Relaxed structures: P-3m1 Ta2C(0001) on P63/mcm Y5Si3(10-10)

12 cells of Ta2C(0001) on 2 of Y5Si3(10-10), with [11-20] along [0001]; the film is strained by +4.7% and +2.8% in the plane and −2.2% along its normal. The learned potential PET-MAD placed the film on the substrate, for up to three pairs of terminations. DFT then relaxed up to 6 Å on each side of the interface, with the rest of the substrate held and the rest of the film rigid, and the same atoms of each slab alone.

The interface (36 C, 24 Si, 72 Ta and 40 Y atoms), relaxed in r2SCAN+rVV10:
172
Lattice="6.3778 0 0 0 16.8737 0 0 0 40.32" pbc="T T F"
Si 4.792 2.404 6.686
Si 1.608 6.027 6.689
Si 4.792 10.841 6.686
Si 1.608 14.464 6.689
Y 3.188 0.005 7.096
Y 3.188 8.442 7.096
Y 6.377 8.428 7.096
Y 6.377 16.865 7.096
Y 1.579 3.236 7.527
Y 4.765 5.195 7.526
Y 1.579 11.673 7.527
Y 4.765 13.632 7.526
Si 1.591 0.955 9.454
Y 4.781 2.166 9.487
Y 1.593 6.266 9.486
Si 4.777 7.477 9.453
Si 1.591 9.392 9.454
Y 4.781 10.603 9.487
Y 1.593 14.703 9.486
Si 4.777 15.914 9.453
Y 1.59 3.198 11.24
Y 4.784 5.238 11.239
Y 1.59 11.635 11.24
Y 4.784 13.675 11.239
Y 0 0 11.895
Y 3.189 0 11.895
Y 0 8.437 11.895
Y 3.189 8.437 11.895
Si 4.783 2.557 12.338
Si 1.594 5.88 12.338
Si 4.783 10.993 12.338
Si 1.594 14.317 12.338
Si 1.594 1.662 13.888
Si 4.783 6.775 13.888
Si 1.594 10.099 13.888
Si 4.783 15.212 13.888
Y 0 4.218 14.331
Y 3.189 4.218 14.331
Y 0 12.655 14.331
Y 3.189 12.655 14.331
Y 4.741 1.032 15.012
Y 1.545 7.41 15.011
Y 4.824 9.469 15.012
Y 1.645 15.847 15.011
Si 4.644 3.299 16.722
Si 1.452 5.133 16.735
Y 4.607 6.41 16.731
Si 4.925 11.736 16.722
Si 1.734 13.57 16.735
Y 4.963 14.847 16.731
Y 1.474 2.037 16.757
Y 1.712 10.474 16.757
Y 4.787 0.991 18.76
Y 1.336 7.357 18.751
Y 4.779 9.428 18.759
Y 1.855 15.793 18.752
Y 2.897 4.149 19.066
Y 6.068 4.287 19.062
Y 0.292 12.586 19.068
Y 3.497 12.722 19.059
Si 1.006 1.655 19.687
Si 4.302 6.764 19.677
Si 2.183 10.092 19.687
Si 5.264 15.201 19.677
Ta 2.525 8.068 21.607
Ta 0.665 16.506 21.607
Ta 2.432 2.404 21.703
Ta 5.587 2.439 21.666
Ta 0.925 5.247 21.719
Ta 5.675 7.978 21.678
Ta 0.758 10.84 21.703
Ta 3.981 10.876 21.665
Ta 2.265 13.685 21.718
Ta 3.893 16.415 21.678
Ta 4.1 5.204 21.756
Ta 5.467 13.641 21.756
C 2.334 0.535 22.866
C 5.523 0.536 22.864
C 0.839 3.345 22.895
C 4.027 3.343 22.933
C 2.479 6.167 22.898
C 5.668 6.157 22.92
C 0.856 8.972 22.866
C 4.044 8.972 22.864
C 2.351 11.782 22.895
C 5.541 11.78 22.933
C 0.711 14.604 22.898
C 3.9 14.594 22.92
Ta 0.774 1.468 24.085
Ta 3.978 1.46 24.086
Ta 2.434 4.272 24.118
Ta 5.641 4.277 24.116
Ta 0.877 7.118 24.088
Ta 4.053 7.106 24.098
Ta 2.415 9.905 24.085
Ta 5.589 9.897 24.086
Ta 0.755 12.708 24.118
Ta 3.927 12.713 24.115
Ta 5.514 15.543 24.098
Ta 2.312 15.555 24.088
Ta 2.392 2.438 26.523
Ta 5.581 2.438 26.523
Ta 0.798 5.25 26.523
Ta 3.987 5.25 26.523
Ta 2.392 8.062 26.523
Ta 5.581 8.062 26.523
Ta 0.798 10.875 26.523
Ta 3.987 10.875 26.523
Ta 2.392 13.687 26.523
Ta 5.581 13.687 26.523
Ta 0.798 16.499 26.523
Ta 3.987 16.499 26.523
C 2.392 0.56 27.728
C 5.581 0.56 27.728
C 0.798 3.372 27.728
C 3.986 3.372 27.728
C 2.392 6.185 27.728
C 5.581 6.185 27.728
C 0.798 8.997 27.728
C 3.986 8.997 27.728
C 2.392 11.809 27.728
C 5.581 11.809 27.728
C 0.798 14.621 27.728
C 3.986 14.621 27.728
Ta 0.798 1.494 28.933
Ta 3.987 1.494 28.933
Ta 2.392 4.307 28.933
Ta 5.581 4.307 28.933
Ta 0.798 7.119 28.933
Ta 3.987 7.119 28.933
Ta 2.392 9.931 28.933
Ta 5.581 9.931 28.933
Ta 0.798 12.744 28.933
Ta 3.987 12.744 28.933
Ta 2.392 15.556 28.933
Ta 5.581 15.556 28.933
Ta 2.393 2.43 31.354
Ta 5.582 2.43 31.354
Ta 0.798 5.242 31.354
Ta 3.987 5.242 31.354
Ta 2.393 8.055 31.354
Ta 5.582 8.055 31.354
Ta 0.798 10.867 31.354
Ta 3.987 10.867 31.354
Ta 2.393 13.679 31.354
Ta 5.582 13.679 31.354
Ta 0.798 16.491 31.354
Ta 3.987 16.491 31.354
C 2.392 0.556 32.523
C 5.581 0.556 32.523
C 0.798 3.369 32.523
C 3.987 3.369 32.523
C 2.392 6.181 32.523
C 5.581 6.181 32.523
C 0.798 8.993 32.523
C 3.987 8.993 32.523
C 2.392 11.805 32.523
C 5.581 11.805 32.523
C 0.798 14.618 32.523
C 3.987 14.618 32.523
Ta 0.795 1.491 33.707
Ta 3.984 1.491 33.707
Ta 2.389 4.303 33.707
Ta 5.578 4.303 33.707
Ta 0.795 7.116 33.707
Ta 3.984 7.116 33.707
Ta 2.389 9.928 33.707
Ta 5.578 9.928 33.707
Ta 0.795 12.74 33.707
Ta 3.984 12.74 33.707
Ta 2.389 15.553 33.707
Ta 5.578 15.553 33.707

The strained slab of P-3m1 Ta2C(0001) alone (36 C and 72 Ta atoms), relaxed in r2SCAN+rVV10:
108
Lattice="6.3778 0 0 0 16.8737 0 0 0 25.6" pbc="T T F"
Ta 2.393 2.407 6.782
Ta 5.581 2.407 6.782
Ta 0.798 5.219 6.782
Ta 3.987 5.219 6.782
Ta 2.393 8.031 6.782
Ta 5.581 8.031 6.782
Ta 0.798 10.843 6.782
Ta 3.987 10.843 6.782
Ta 2.393 13.656 6.782
Ta 5.581 13.656 6.782
Ta 0.798 16.468 6.782
Ta 3.987 16.468 6.782
C 2.392 0.532 7.944
C 5.581 0.532 7.944
C 0.798 3.344 7.944
C 3.987 3.344 7.944
C 2.392 6.157 7.944
C 5.581 6.157 7.944
C 0.798 8.969 7.944
C 3.987 8.969 7.944
C 2.392 11.781 7.944
C 5.581 11.781 7.944
C 0.798 14.594 7.944
C 3.987 14.594 7.944
Ta 0.798 1.472 9.16
Ta 3.986 1.472 9.16
Ta 2.392 4.284 9.16
Ta 5.581 4.284 9.16
Ta 0.797 7.096 9.16
Ta 3.986 7.096 9.16
Ta 2.392 9.909 9.16
Ta 5.581 9.909 9.16
Ta 0.797 12.721 9.16
Ta 3.986 12.721 9.16
Ta 2.392 15.533 9.16
Ta 5.581 15.533 9.16
Ta 2.392 2.421 11.595
Ta 5.581 2.421 11.595
Ta 0.798 5.233 11.595
Ta 3.987 5.233 11.595
Ta 2.392 8.046 11.595
Ta 5.581 8.046 11.595
Ta 0.798 10.858 11.595
Ta 3.987 10.858 11.595
Ta 2.392 13.67 11.595
Ta 5.581 13.67 11.595
Ta 0.798 16.482 11.595
Ta 3.987 16.482 11.595
C 2.392 0.543 12.8
C 5.581 0.543 12.8
C 0.798 3.356 12.8
C 3.986 3.356 12.8
C 2.392 6.168 12.8
C 5.581 6.168 12.8
C 0.798 8.98 12.8
C 3.986 8.98 12.8
C 2.392 11.792 12.8
C 5.581 11.792 12.8
C 0.798 14.605 12.8
C 3.986 14.605 12.8
Ta 0.798 1.478 14.005
Ta 3.987 1.478 14.005
Ta 2.392 4.29 14.005
Ta 5.581 4.29 14.005
Ta 0.798 7.102 14.005
Ta 3.987 7.102 14.005
Ta 2.392 9.915 14.005
Ta 5.581 9.915 14.005
Ta 0.798 12.727 14.005
Ta 3.987 12.727 14.005
Ta 2.392 15.539 14.005
Ta 5.581 15.539 14.005
Ta 2.393 2.413 16.426
Ta 5.582 2.413 16.426
Ta 0.798 5.226 16.426
Ta 3.987 5.226 16.426
Ta 2.393 8.038 16.426
Ta 5.582 8.038 16.426
Ta 0.798 10.85 16.426
Ta 3.987 10.85 16.426
Ta 2.393 13.662 16.426
Ta 5.582 13.662 16.426
Ta 0.798 16.475 16.426
Ta 3.987 16.475 16.426
C 2.392 0.539 17.595
C 5.581 0.539 17.595
C 0.798 3.352 17.595
C 3.987 3.352 17.595
C 2.392 6.164 17.595
C 5.581 6.164 17.595
C 0.798 8.976 17.595
C 3.987 8.976 17.595
C 2.392 11.789 17.595
C 5.581 11.789 17.595
C 0.798 14.601 17.595
C 3.987 14.601 17.595
Ta 0.795 1.474 18.779
Ta 3.984 1.474 18.779
Ta 2.389 4.287 18.779
Ta 5.578 4.287 18.779
Ta 0.795 7.099 18.779
Ta 3.984 7.099 18.779
Ta 2.389 9.911 18.779
Ta 5.578 9.911 18.779
Ta 0.795 12.723 18.779
Ta 3.984 12.723 18.779
Ta 2.389 15.536 18.779
Ta 5.578 15.536 18.779

The interface (36 C, 24 Si, 72 Ta and 40 Y atoms), relaxed in r2SCAN+rVV10:
172
Lattice="6.3778 0 0 0 16.8737 0 0 0 40.32" pbc="T T F"
Y 1.583 2.402 6.604
Y 4.789 6.036 6.606
Y 1.583 10.839 6.604
Y 4.789 14.473 6.606
Si 4.778 3.218 6.796
Si 1.592 5.213 6.801
Si 4.778 11.655 6.796
Si 1.592 13.65 6.801
Y 4.781 1.034 8.439
Y 1.592 7.401 8.441
Y 4.781 9.471 8.439
Y 1.592 15.837 8.441
Y 0.001 4.215 9.137
Y 3.19 4.219 9.135
Y 0.001 12.652 9.137
Y 3.19 12.656 9.135
Si 1.6 1.646 9.424
Si 4.784 6.79 9.427
Si 1.6 10.083 9.424
Si 4.784 15.227 9.427
Si 4.783 2.544 11.098
Si 1.594 5.892 11.099
Si 4.783 10.981 11.098
Si 1.594 14.329 11.099
Y 0 0 11.517
Y 3.189 0 11.517
Y 0 8.437 11.517
Y 3.189 8.437 11.517
Y 1.594 3.192 12.174
Y 4.783 5.245 12.174
Y 1.594 11.628 12.174
Y 4.783 13.682 12.174
Si 1.594 0.895 13.952
Y 4.783 2.165 13.952
Y 1.594 6.272 13.952
Si 4.783 7.542 13.952
Si 1.594 9.332 13.952
Y 4.783 10.602 13.952
Y 1.594 14.709 13.952
Si 4.783 15.979 13.952
Y 1.63 3.143 15.84
Y 4.789 5.277 15.768
Y 1.579 11.584 15.831
Y 4.798 13.709 15.762
Y 0.001 0.011 16.099
Y 3.185 8.436 16.1
Si 4.973 2.607 16.766
Si 1.782 5.846 16.808
Y 0.001 8.375 16.828
Si 4.579 11.038 16.763
Si 1.381 14.285 16.807
Y 3.19 16.772 16.831
Y 3.578 4.21 19.07
Y 0.44 4.345 19.079
Y 5.958 12.635 19.067
Y 2.715 12.799 19.083
Y 5.184 1.242 19.285
Y 2.272 7.26 19.261
Y 4.325 9.68 19.28
Y 0.862 15.705 19.254
Si 2.185 1.642 19.666
Si 5.347 6.93 19.727
Si 0.959 10.072 19.671
Si 4.177 15.364 19.731
Ta 0.67 8.105 21.746
Ta 2.472 16.542 21.745
Ta 0.773 2.432 21.764
Ta 3.935 2.473 21.793
Ta 5.464 5.241 21.788
Ta 2.276 5.255 21.8
Ta 3.943 8 21.846
Ta 2.369 10.871 21.764
Ta 5.584 10.91 21.793
Ta 0.868 13.693 21.799
Ta 4.059 13.678 21.79
Ta 5.579 16.438 21.847
C 0.804 0.563 22.991
C 3.987 0.568 23.02
C 2.327 3.37 23.012
C 5.535 3.368 23.002
C 0.711 6.188 22.996
C 3.902 6.167 23.037
C 2.339 9 22.99
C 5.533 9.005 23.02
C 0.815 11.808 23.011
C 3.986 11.805 23.002
C 2.433 14.624 22.996
C 5.62 14.605 23.038
Ta 2.369 1.496 24.209
Ta 5.561 1.501 24.202
Ta 0.729 4.303 24.209
Ta 3.92 4.306 24.21
Ta 2.306 7.13 24.205
Ta 5.522 7.113 24.219
Ta 0.773 9.933 24.209
Ta 3.958 9.938 24.202
Ta 2.413 12.74 24.209
Ta 5.601 12.742 24.21
Ta 0.836 15.566 24.205
Ta 3.998 15.551 24.219
Ta 0.775 2.46 26.627
Ta 3.964 2.46 26.627
Ta 2.369 5.272 26.627
Ta 5.558 5.272 26.627
Ta 0.775 8.084 26.627
Ta 3.964 8.084 26.627
Ta 2.369 10.896 26.627
Ta 5.558 10.896 26.627
Ta 0.775 13.709 26.627
Ta 3.964 13.709 26.627
Ta 2.369 16.521 26.627
Ta 5.558 16.521 26.627
C 0.775 0.582 27.832
C 3.963 0.582 27.832
C 2.369 3.394 27.832
C 5.558 3.394 27.832
C 0.775 6.207 27.832
C 3.963 6.207 27.832
C 2.369 9.019 27.832
C 5.558 9.019 27.832
C 0.775 11.831 27.832
C 3.963 11.831 27.832
C 2.369 14.643 27.832
C 5.558 14.643 27.832
Ta 2.369 1.516 29.038
Ta 5.558 1.516 29.038
Ta 0.775 4.329 29.038
Ta 3.964 4.329 29.038
Ta 2.369 7.141 29.038
Ta 5.558 7.141 29.038
Ta 0.775 9.953 29.038
Ta 3.964 9.953 29.038
Ta 2.369 12.765 29.038
Ta 5.558 12.765 29.038
Ta 0.775 15.578 29.038
Ta 3.964 15.578 29.038
Ta 0.775 2.452 31.459
Ta 3.964 2.452 31.459
Ta 2.37 5.264 31.459
Ta 5.559 5.264 31.459
Ta 0.775 8.077 31.459
Ta 3.964 8.077 31.459
Ta 2.37 10.889 31.459
Ta 5.559 10.889 31.459
Ta 0.775 13.701 31.459
Ta 3.964 13.701 31.459
Ta 2.37 16.513 31.459
Ta 5.559 16.513 31.459
C 0.775 0.578 32.628
C 3.964 0.578 32.628
C 2.369 3.39 32.628
C 5.558 3.39 32.628
C 0.775 6.203 32.628
C 3.964 6.203 32.628
C 2.369 9.015 32.628
C 5.558 9.015 32.628
C 0.775 11.827 32.628
C 3.964 11.827 32.628
C 2.369 14.639 32.628
C 5.558 14.639 32.628
Ta 2.366 1.513 33.812
Ta 5.555 1.513 33.812
Ta 0.772 4.325 33.812
Ta 3.961 4.325 33.812
Ta 2.366 7.138 33.812
Ta 5.555 7.138 33.812
Ta 0.772 9.95 33.812
Ta 3.961 9.95 33.812
Ta 2.366 12.762 33.812
Ta 5.555 12.762 33.812
Ta 0.772 15.575 33.812
Ta 3.961 15.575 33.812

The interface (36 C, 24 Si, 72 Ta and 40 Y atoms), relaxed in r2SCAN+rVV10:
172
Lattice="6.3778 0 0 0 16.8737 0 0 0 40.32" pbc="T T F"
Y 4.783 1.085 6.711
Y 1.597 7.353 6.709
Y 4.783 9.522 6.711
Y 1.597 15.79 6.709
Y 0.003 4.222 7.285
Y 3.196 4.218 7.278
Y 0.003 12.659 7.285
Y 3.196 12.655 7.278
Si 1.6 1.629 7.554
Si 4.782 6.803 7.559
Si 1.6 10.066 7.554
Si 4.782 15.24 7.559
Si 4.784 2.568 9.211
Si 1.601 5.871 9.212
Si 4.784 11.005 9.211
Si 1.601 14.307 9.212
Y 0.002 -0.001 9.652
Y 3.192 0.003 9.653
Y 0.002 8.436 9.652
Y 3.192 8.44 9.653
Y 1.594 3.181 10.309
Y 4.782 5.257 10.31
Y 1.594 11.618 10.309
Y 4.782 13.694 10.31
Si 1.594 0.895 12.082
Y 4.783 2.165 12.082
Y 1.594 6.272 12.082
Si 4.783 7.542 12.082
Si 1.594 9.332 12.082
Y 4.783 10.602 12.082
Y 1.594 14.709 12.082
Si 4.783 15.979 12.082
Y 1.594 3.192 13.86
Y 4.783 5.245 13.86
Y 1.594 11.628 13.86
Y 4.783 13.682 13.86
Y 0 0 14.518
Y 3.189 0 14.518
Y 0 8.437 14.518
Y 3.189 8.437 14.518
Si 4.782 2.517 14.94
Si 1.597 5.912 14.939
Si 4.783 10.982 14.992
Si 1.595 14.329 14.991
Si 1.595 1.627 16.501
Si 4.783 6.809 16.489
Si 1.594 10.068 16.536
Si 4.783 15.235 16.526
Y 6.372 4.206 16.747
Y 3.196 4.205 16.756
Y 0.001 12.653 16.92
Y 3.188 12.651 16.922
Y 4.781 0.999 17.634
Y 1.595 7.416 17.606
Y 4.783 9.399 17.727
Y 1.594 15.916 17.735
Y 1.588 2.569 19.228
Y 4.785 5.921 19.208
Y 1.592 10.786 19.272
Y 4.784 14.503 19.255
Si 1.594 13.699 19.499
Si 4.778 2.921 19.604
Si 4.783 11.599 19.557
Si 1.595 5.601 19.687
Ta 3.247 1.421 21.635
Ta 6.315 1.421 21.634
Ta 0.033 7.029 21.641
Ta 3.156 7.028 21.641
Ta 4.783 9.845 21.57
Ta 3.189 12.655 21.588
Ta 6.376 12.655 21.589
Ta 1.593 15.451 21.552
Ta 1.593 4.219 21.814
Ta 4.783 4.221 21.782
Ta 1.594 9.787 21.816
Ta 4.782 15.552 21.777
C 4.783 7.959 22.832
C 1.593 13.619 22.836
C 0.039 16.404 22.849
C 3.147 16.404 22.849
C 1.593 2.297 22.896
C 4.782 2.348 22.925
C 0.003 5.175 22.922
C 3.185 5.175 22.921
C 1.594 7.923 22.892
C 3.209 10.798 22.858
C 6.356 10.797 22.858
C 4.782 13.595 22.855
Ta 1.593 0.456 24.041
Ta 1.594 11.744 24.05
Ta 4.782 11.721 24.044
Ta 4.782 0.469 24.07
Ta 0.003 3.253 24.118
Ta 3.184 3.254 24.118
Ta 1.594 6.11 24.108
Ta 4.783 6.125 24.078
Ta 3.211 8.909 24.066
Ta 6.355 8.91 24.066
Ta 0.009 14.521 24.057
Ta 3.178 14.521 24.057
Ta 0 1.431 26.498
Ta 3.189 1.431 26.498
Ta 1.594 4.243 26.498
Ta 4.783 4.243 26.498
Ta 0 7.056 26.498
Ta 3.189 7.056 26.498
Ta 1.594 9.868 26.498
Ta 4.783 9.868 26.498
Ta 0 12.68 26.498
Ta 3.189 12.68 26.498
Ta 1.594 15.492 26.498
Ta 4.783 15.492 26.498
C 1.594 2.366 27.703
C 4.783 2.366 27.703
C 0 5.178 27.703
C 3.188 5.178 27.703
C 1.594 7.99 27.703
C 4.783 7.99 27.703
C 0 10.803 27.703
C 3.188 10.803 27.703
C 1.594 13.615 27.703
C 4.783 13.615 27.703
C 0 16.427 27.703
C 3.188 16.427 27.703
Ta 1.594 0.488 28.908
Ta 4.783 0.488 28.908
Ta 0 3.3 28.908
Ta 3.189 3.3 28.908
Ta 1.594 6.112 28.908
Ta 4.783 6.112 28.908
Ta 0 8.925 28.908
Ta 3.189 8.925 28.908
Ta 1.594 11.737 28.908
Ta 4.783 11.737 28.908
Ta 0 14.549 28.908
Ta 3.189 14.549 28.908
Ta 0 1.423 31.329
Ta 3.189 1.423 31.329
Ta 1.595 4.236 31.329
Ta 4.784 4.236 31.329
Ta 0 7.048 31.329
Ta 3.189 7.048 31.329
Ta 1.595 9.86 31.329
Ta 4.784 9.86 31.329
Ta 0 12.672 31.329
Ta 3.189 12.672 31.329
Ta 1.595 15.485 31.329
Ta 4.784 15.485 31.329
C 1.594 2.362 32.498
C 4.783 2.362 32.498
C 0 5.174 32.498
C 3.189 5.174 32.498
C 1.594 7.986 32.498
C 4.783 7.986 32.498
C 0 10.799 32.498
C 3.189 10.799 32.498
C 1.594 13.611 32.498
C 4.783 13.611 32.498
C 0 16.423 32.498
C 3.189 16.423 32.498
Ta 1.591 0.484 33.683
Ta 4.78 0.484 33.683
Ta 3.186 3.297 33.683
Ta 6.375 3.297 33.683
Ta 1.591 6.109 33.683
Ta 4.78 6.109 33.683
Ta 3.186 8.921 33.683
Ta 6.375 8.921 33.683
Ta 1.591 11.734 33.683
Ta 4.78 11.734 33.683
Ta 3.186 14.546 33.683
Ta 6.375 14.546 33.683
